Relaxed structures: amorphous Si56P30B14 oxide

A learned potential made each cell by melting and quenching, and DFT then relaxed it at 0 K.

A cell of the glass, with its volume free (B4O67P10Si18), relaxed in r2SCAN+rVV10:
99
Lattice="11.0703 0 0 0 11.0703 0 0 0 11.0703" pbc="T T T"
Si 1.836 0.019 0.043
O 9.147 9.981 0.105
O 2.642 3.316 0.313
O 2.446 9.713 0.697
O 0.684 0.934 0.793
P 3.633 2.289 0.829
P 0.113 4.783 0.947
O 3.062 0.931 1.076
O 10.149 5.797 1.078
O 10.626 3.325 1.178
O 0.025 8.831 1.279
P 8.014 1.358 1.405
Si 7.45 4.316 1.519
O 2.108 7.313 1.721
Si 1.612 8.844 1.734
Si 10.917 1.833 1.762
O 5.921 4.752 1.761
O 9.453 1.176 1.979
O 7.599 2.771 2.029
O 1.205 4.86 2.094
O 4.166 2.813 2.193
O 7.237 0.349 2.325
Si 2.217 6.026 2.644
Si 4.769 4.233 2.75
O 8.215 5.089 2.842
O 3.648 5.355 2.778
O 1.558 9.601 3.159
O 0.462 1.943 3.273
B 7.546 10.621 3.404
O 4.059 8.212 3.512
O 8.725 9.888 3.479
O 9.509 3.377 4.102
P 8.967 4.825 4.13
O 1.668 6.358 4.146
O 5.344 3.967 4.235
O 10.189 5.745 4.281
O 10.66 8.628 4.458
O 6.694 10.583 4.454
Si 10.964 2.705 4.566
O 8.325 7.683 4.741
P 9.121 8.898 4.66
Si 1.037 9.4 4.666
P 3.827 8.842 4.801
O 5.261 1.707 4.911
O 4.121 10.387 4.885
O 0.867 3.937 4.966
Si 0.604 5.521 4.974
B 5.628 2.991 5.153
Si 5.47 0.151 5.292
O 8.146 4.953 5.396
O 2.364 8.706 5.376
O 0.801 10.779 5.412
O 10.646 1.847 5.872
O 9.03 9.819 5.91
O 4.712 8.279 5.952
O 6.318 3.362 6.291
O 6.033 6.045 6.368
O 0.643 5.987 6.519
Si 0.387 0.651 6.645
Si 7.023 4.806 6.608
O 5.716 11.055 6.861
Si 5.032 7.112 7.009
O 0.328 8.471 7.045
O 1.719 1.248 7.308
O 3.694 6.323 7.464
Si 9.09 10.167 7.499
P 0.429 7.112 7.567
O 10.452 11.012 7.695
O 7.863 0.023 7.868
B 6.544 0.341 7.902
O 7.715 4.929 8.055
O 10.129 6.624 8.204
O 5.663 7.893 8.299
O 8.858 8.773 8.344
O 3.901 2.344 8.468
Si 2.384 1.787 8.686
O 1.472 6.89 8.665
Si 2.98 6.288 8.928
O 6.072 1.029 8.95
P 9.272 7.543 9.177
O 1.476 2.979 9.27
O 6.108 3.666 9.323
Si 5.257 2.331 9.377
O 2.936 4.854 9.569
Si 7.061 4.999 9.613
O 2.469 0.548 9.717
O 8.17 6.734 9.702
O 3.783 7.379 9.848
P 5.365 7.538 9.832
O 5.793 6.028 9.888
B 1.967 3.971 10.161
O 10.352 8.01 10.172
O 0.516 10.152 10.305
O 0.857 4.783 10.683
O 5.897 8.479 10.784
O 7.79 1.35 11.049
O 4.855 2.183 10.974
O 7.8 4.594 11.05
P 10.469 9.4 11.038

A cell of the glass, with its volume free (B5O66P9Si18), relaxed in r2SCAN+rVV10:
98
Lattice="11.0366 0 0 0 11.0366 0 0 0 11.0366" pbc="T T T"
Si 9.823 5.069 0.204
O 3.998 3.027 0.331
O 6.675 6.347 0.526
P 0.635 9.804 0.465
O 5.164 8.478 0.613
Si 2.433 3.251 0.695
Si 5.163 6.854 0.783
O 10.661 8.641 0.816
O 3.795 10.49 0.834
O 1.709 1.804 0.94
O 10.355 3.768 0.976
O 7.262 10.637 0.995
O 9.54 6.338 1.204
O 0.112 0.011 1.274
O 1.824 9.332 1.415
O 1.02 6.289 1.529
B 0.622 1.266 1.586
Si 10.768 7.281 1.689
B 2.918 10.058 1.822
O 2.329 4.151 2.07
O 4.787 6.492 2.295
Si 10.172 3.273 2.529
P 7.021 10.794 2.537
O 10.984 1.891 2.576
Si 1.294 5.197 2.737
O 7.114 1.214 2.835
O 8.642 3.07 2.925
O 5.652 10.216 2.896
O 3.144 10.277 3.118
O 8.055 9.846 3.216
O 10.992 4.456 3.306
O 10.803 7.646 3.28
O 6.885 7.48 3.705
Si 5.331 6.963 3.752
Si 7.486 2.554 4.008
O 5.923 3.133 3.952
O 1.671 6.168 4.028
Si 4.418 9.871 4.022
O 4.457 8.248 4.181
Si 7.633 8.736 4.424
P 0.814 7.435 4.463
O 2.365 1.437 4.704
O 5.204 5.659 4.697
O 3.442 3.737 4.811
O 1.601 8.588 4.83
Si 5.058 4.065 4.956
O 7.965 3.821 5.093
O 8.981 8.198 5.118
O 7.681 1.293 5.15
O 4.689 10.633 5.392
P 2.541 2.628 5.498
O 6.77 9.508 5.473
O 10.139 1.392 5.579
O 10.899 6.918 5.641
O 1.199 3.435 5.805
B 9.649 7.388 5.944
P 8.837 1.224 6.205
B 5.636 9.978 6.273
O 5.357 3.749 6.538
Si 8.56 3.82 6.547
O 10.118 4.251 6.614
O 3.136 2.496 6.95
O 6.581 7.068 6.875
O 4.991 8.889 6.978
O 8.69 10.965 7.086
O 8.403 2.357 7.247
P 0.363 3.519 7.157
O 9.089 6.928 7.163
O 6.212 10.905 7.327
O 7.733 4.91 7.437
B 5.388 7.729 7.417
Si 4.305 3.345 7.715
P 7.719 6.433 7.655
O 1.072 4.684 7.909
O 0.184 2.341 7.982
P 7.504 10.451 8.031
O 4.747 6.984 8.339
O 7.682 9.034 8.34
O 3.779 4.661 8.494
O 4.854 2.357 8.87
Si 3.713 6.142 9.205
O 7.476 6.518 9.161
O 7.668 0.298 9.348
O 2.132 6.436 9.327
Si 1.179 5.142 9.47
O 3.441 8.877 9.84
O 10.755 5.544 10.016
O 6.008 4.283 10.063
O 0.842 10.015 10.091
O 5.446 10.413 10.134
Si 5.245 2.878 10.355
Si 7.114 5.398 10.353
O 1.772 4.014 10.467
Si 6.685 0.295 10.645
O 8.44 4.578 10.607
O 4.198 6.138 10.761
P 4.353 9.509 10.766
O 6.261 1.795 11.006

A cell of the glass, with its volume free (B4O67P10Si18), relaxed in r2SCAN+rVV10:
99
Lattice="11.2389 0 0 0 11.2389 0 0 0 11.2389" pbc="T T T"
O 5.088 8.028 0.046
O 5.7 5.589 0.167
O 3.311 10.021 0.192
O 0.637 1.695 0.813
Si 2.046 9.321 0.939
O 7.394 3.852 0.986
P 5.275 6.805 0.951
Si 11.158 0.297 1.066
O 8.969 9.255 1.101
Si 1.644 2.876 1.248
O 10.775 5.102 1.166
Si 6.991 0.977 1.361
O 5.487 1.577 1.428
O 3.162 2.288 1.354
O 0.973 10.387 1.435
O 3.94 6.464 1.621
O 7.047 10.619 1.684
B 7.986 9.66 1.945
O 6.332 7.177 1.985
O 10.008 0.45 2.211
O 2.617 8.615 2.265
P 4.329 2.046 2.372
O 7.898 1.61 2.567
O 1.234 3.71 2.583
Si 0.368 5.084 2.559
O 1.484 6.268 2.603
Si 2.826 7.101 2.711
O 4.689 3.544 2.767
O 7.859 8.986 3.123
P 9.317 1.441 3.21
Si 7.23 7.548 3.325
O 4.083 1.153 3.49
O 9.965 2.702 3.518
O 8.324 6.359 3.514
O 1.215 1.145 3.587
O 10.589 5.38 3.795
B 5.322 3.952 3.923
O 3.551 7.111 4.136
O 5.384 5.278 4.183
P 9.63 6.428 4.423
O 9.118 0.508 4.474
O 6.177 7.665 4.532
O 10.107 7.779 4.632
O 5.912 3.07 4.743
Si 4.937 6.677 4.812
P 1.188 1.102 5.032
B 9.848 0.286 5.626
O 11.229 0.316 5.662
O 2.421 0.446 5.729
O 9.084 5.653 5.705
O 1.109 2.547 5.752
O 1.265 7.079 6.143
Si 6.007 2.493 6.224
O 7.373 1.648 6.254
O 4.754 6.78 6.422
O 4.739 1.565 6.548
O 3.752 4.498 6.603
O 9.235 0.05 6.82
Si 3.357 0.93 6.976
O 2.781 8.872 7.073
P 1.25 2.925 7.308
P 4.054 5.719 7.345
P 9.121 5.767 7.288
P 1.892 7.583 7.339
O 6.242 3.567 7.396
Si 8.117 1.001 7.52
O 1.26 4.343 7.606
O 9.537 4.304 7.63
O 7.585 5.808 7.653
O 2.449 2.036 7.787
O 9.893 6.85 7.848
O 3.638 10.912 7.941
O 0.002 2.248 7.982
O 2.908 6.531 8.04
B 3.467 9.57 8.043
O 6.97 0.316 8.429
Si 6.513 4.794 8.357
O 5.079 5.583 8.523
O 8.814 2.035 8.567
Si 9.999 3.116 8.64
O 1.077 8.052 8.569
O 3.962 8.894 9.117
O 6.997 4.258 9.788
O 8.206 9.943 9.937
Si 0.447 7.643 10.02
Si 7.076 11.09 9.968
O 10.351 3.718 10.086
O 0.382 6.052 10.108
O 10.316 8.431 10.23
O 5.657 10.466 10.402
Si 4.502 9.394 10.555
Si 0.107 4.705 10.927
Si 9.487 9.639 10.852
O 7.433 1.041 11.033
O 10.386 11 10.977
O 8.188 6.079 11.071
O 1.515 3.917 11.227
P 7.309 4.913 11.221
O 1.473 8.195 11.165

A cell of the glass, with its volume free (B5O66P9Si18), relaxed in r2SCAN+rVV10:
98
Lattice="10.8597 0 0 0 10.8597 0 0 0 10.8597" pbc="T T T"
O 9.339 2.411 0.069
O 2.807 5.648 0.112
O 5.545 8.196 0.127
O 6.114 2.006 0.307
O 3.687 1.24 0.486
O 4.599 3.855 0.716
O 1.246 7.617 0.676
Si 3.036 4.214 0.755
P 4.476 9.134 0.805
P 9.443 5.313 1.049
O 5.453 10.486 0.967
P 5.185 1.113 1.078
O 10.748 4.645 1.172
O 9.572 6.83 1.17
B 9.693 9.762 1.303
O 10.137 0.224 1.366
Si 10.001 1.771 1.42
O 8.26 9.556 1.583
Si 0.097 7.544 1.833
O 0.6 2.33 1.859
O 6.193 6.042 1.858
O 2.34 3.951 2.155
O 8.444 4.857 2.202
O 4.178 8.635 2.186
O 10.494 8.985 2.254
B 1.056 3.464 2.465
O 5.251 1.468 2.584
O 8.883 2.087 2.58
P 6.961 5.151 2.705
O 6.39 3.666 2.8
O 0.588 6.626 3.057
Si 7.755 9.381 3.1
O 6.148 9.456 3.282
O 0.506 3.96 3.617
P 5.858 2.504 3.722
O 8.195 7.953 3.795
Si 4.825 8.567 3.861
Si 8.642 1.312 3.964
O 3.831 7.189 4.031
O 8.449 10.586 3.971
Si 0.628 5.466 4.186
O 7.128 5.568 4.185
O 7.11 1.878 4.362
O 4.782 2.782 4.642
O 3.847 9.704 4.574
O 1.46 0.311 4.7
Si 7.272 7.114 4.829
O 9.866 1.683 4.971
O 1.994 5.646 5.01
O 10.181 5.605 5.136
O 5.867 7.831 5.069
Si 3.434 6.277 5.264
Si 2.684 10.343 5.452
Si 0.263 0.929 5.66
O 4.498 5.144 5.748
O 8.082 6.841 6.205
Si 9.661 6.53 6.334
O 10.54 7.867 6.329
O 1.89 9.272 6.413
O 10.466 10.527 6.448
O 3.371 0.555 6.478
O 1.084 1.89 6.717
O 3.347 7.172 6.704
Si 0.36 9.184 6.927
O 3.457 3.101 7.148
Si 4.558 4.255 7.091
Si 2.613 1.75 7.23
O 6.069 3.822 7.482
O 1.439 4.984 7.592
O 9.838 5.725 7.75
P 3.759 6.862 8.126
O 4.121 5.383 8.295
P 0.251 5.117 8.422
O 5.03 7.677 8.429
O 8.101 3.294 8.612
B 6.804 3.737 8.641
O 0.196 9.063 8.556
O 8.833 10.236 8.787
O 2.621 1.267 8.876
O 10.605 3.789 9.048
B 7.741 9.484 8.993
O 2.671 7.326 9.092
O 6.415 9.966 9.053
O 7.649 8.085 9.209
O 0.066 0.531 9.547
O 4.554 2.617 9.502
Si 6.056 8.404 9.459
P 10.278 10.087 9.495
O 0.467 6.075 9.643
Si 9.178 3.514 9.805
O 6.306 4.1 9.871
P 3.252 2.032 10.012
Si 1.781 6.709 10.357
O 2.319 3.125 10.519
B 5.408 3.304 10.541
O 8.76 4.949 10.567
O 9.978 9.261 10.745
O 3.383 9.447 10.753

A cell of the glass, with its volume free (B4O67P10Si18), relaxed in r2SCAN+rVV10:
99
Lattice="11.4389 0 0 0 11.4389 0 0 0 11.4389" pbc="T T T"
Si 10.831 2.047 0.016
O 9.772 0.831 0.107
P 3.787 4.313 0.103
O 10.794 5.795 0.223
Si 2.045 0.714 0.536
O 6.536 8.106 0.508
O 0.795 1.706 0.734
O 10.172 3.318 0.726
O 2.465 4.759 0.833
O 4.874 3.953 0.99
O 9.635 9.525 1.014
O 1.495 10.736 1.165
O 3.312 1.189 1.437
Si 10.437 4.746 1.42
O 4.506 7.057 1.664
P 5.976 7.69 1.78
O 9.124 5.146 2.267
O 0.223 8.868 2.254
O 2.721 8.962 2.264
P 1.43 9.753 2.328
O 0.319 4.641 2.358
Si 1.887 4.971 2.356
O 6.795 6.56 2.548
O 9.119 7.696 2.5
Si 9.991 9.056 2.638
O 2.102 6.524 2.722
Si 3.355 7.501 2.74
B 3.232 1.463 2.76
O 5.715 8.852 2.816
Si 8.373 6.382 2.997
O 9.428 10.538 3.266
O 2.015 1.278 3.402
O 2.701 4.115 3.44
O 4.225 2.018 3.482
O 1.344 10.479 3.708
B 1.426 0.36 4.168
O 4.051 7.699 4.16
B 5.15 8.616 4.151
Si 3.789 3.339 4.329
O 10.359 8.699 4.4
O 5.172 4.178 4.549
O 8.444 6.204 4.617
O 4.741 9.886 4.798
Si 9.589 10.03 4.813
O 6.277 8.046 4.941
O 7.57 3.385 5.139
O 0.879 0.736 5.349
O 8.087 9.778 5.478
P 6.297 3.899 5.622
O 3.178 3.037 5.808
O 10.209 11.046 5.912
P 7.069 8.78 5.995
Si 7.911 6.105 6.118
O 6.459 5.365 6.221
P 4.682 10.236 6.303
P 0.103 0.106 6.57
O 4.541 0.21 6.57
O 5.593 2.99 6.683
O 7.761 7.655 6.771
O 0.647 5.941 6.886
O 6.105 9.603 6.872
O 3.661 9.288 7.005
Si 4.027 3.069 7.191
O 8.904 5.48 7.228
O 11.08 1.384 7.337
O 0.856 10.582 7.346
O 3.974 4.497 7.937
O 9.682 3.405 8.077
O 1.644 7.958 8.094
P 0.963 6.54 8.168
O 3.484 2.002 8.27
Si 3.186 8.419 8.299
P 8.632 4.501 8.429
O 4.087 7.064 8.37
Si 10.228 1.977 8.583
O 7.271 4.04 8.626
O 9.021 0.994 9.034
Si 3.582 5.647 8.956
O 1.948 5.707 9.084
O 11.204 6.748 9.127
O 5.418 10.374 9.292
O 9.181 5.246 9.689
O 3.375 9.145 9.738
Si 3.604 1.801 9.86
O 11.161 2.276 9.872
O 9.296 10.088 10.103
B 4.437 9.865 10.156
O 5.112 1.421 10.277
Si 10.168 6.383 10.302
Si 8.817 0.164 10.426
O 2.536 0.698 10.434
O 4.109 5.437 10.489
Si 5.759 11.407 10.548
O 3.197 3.193 10.602
O 9.346 7.731 10.672
O 0.076 9.029 10.798
O 7.292 0.154 10.929
P 10.074 9.093 11.042
O 4.669 10.46 11.404

A cell of the glass, with its volume free (B5O66P9Si18), relaxed in r2SCAN+rVV10:
98
Lattice="11.1239 0 0 0 11.1239 0 0 0 11.1239" pbc="T T T"
Si 2.566 6.135 0.009
Si 9.426 0.869 0.193
O 8.401 10.738 0.311
Si 7.098 9.806 0.366
O 5.785 10.711 0.624
O 4.026 6.219 0.698
O 10.386 6.643 0.997
O 3.956 3.27 1.097
O 1.582 5.476 1.113
O 7.185 8.679 1.532
O 9.567 1.7 1.562
O 3.446 9.568 1.63
Si 4.713 10.572 1.817
O 10.601 4.166 1.912
Si 0.186 5.603 1.894
O 4.111 0.904 2.065
O 1.226 1.055 2.095
Si 4.671 5.933 2.139
P 4.394 2.41 2.181
O 6.031 5.043 2.154
Si 9.694 2.994 2.54
O 5.926 2.475 2.552
O 5.117 7.377 2.722
B 2.668 9.289 2.705
O 8.218 3.542 2.834
Si 6.242 8.496 2.861
Si 6.681 3.862 3.039
O 8.629 6.28 3.028
O 2.262 8.034 2.993
O 5.521 9.933 3.093
O 3.574 5.325 3.191
P 1.211 0.319 3.346
O 0.418 6.283 3.354
O 3.721 2.705 3.57
O 2.293 10.338 3.568
O 10.982 10.651 3.567
O 9.466 8.611 3.714
O 10.358 2.592 3.97
P 8.57 7.353 4.003
Si 3.141 4.112 4.149
O 7.174 8.052 4.124
Si 1.371 7.309 4.16
O 1.558 3.871 4.316
O 1.355 1.196 4.637
O 6.338 4.161 4.613
Si 10.512 9.489 4.598
Si 0.606 2.656 4.8
O 0.565 8.465 4.975
O 2.236 6.586 5.298
O 8.978 6.891 5.441
O 3.864 4.272 5.598
O 9.9 10.171 5.927
O 6.521 10.993 5.903
Si 5.439 4.138 5.953
O 4.254 7.299 6.313
O 0.365 2.756 6.394
B 3.013 6.679 6.414
O 6.931 7.63 6.707
O 5.699 2.74 6.751
O 10.749 5.156 6.757
O 5.787 5.315 7.003
Si 8.452 7.138 6.964
Si 5.568 6.905 7.175
P 6.646 10.824 7.334
P 0.159 3.953 7.391
Si 9.527 9.879 7.476
O 2.63 6.208 7.627
O 9.357 8.286 7.644
O 7.848 2.691 7.931
O 5.748 9.668 7.918
O 8.102 10.584 7.866
O 8.369 5.885 7.978
O 1.536 4.113 8.086
P 6.3 2.464 8.162
O 6.168 0.883 8.272
O 10.366 3.255 8.448
B 2.249 5.233 8.508
O 10.612 10.444 8.501
O 5.459 7.376 8.755
O 1.294 1.022 8.983
Si 8.915 3.082 9.123
O 5.737 3.145 9.306
B 8.559 5.698 9.31
P 5.469 8.859 9.275
P 0.546 11.039 9.529
O 2.692 5.29 9.778
O 11.097 5.784 9.809
O 8.489 4.46 9.856
O 6.832 9.033 10.049
O 4.263 9.257 9.959
O 1.429 9.806 9.95
O 8.913 1.868 10.158
O 8.845 6.795 10.153
O 10.853 8.258 10.344
B 1.107 8.539 10.369
P 10.35 6.788 10.578
O 10.824 0.195 10.819
O 2.016 7.646 10.782
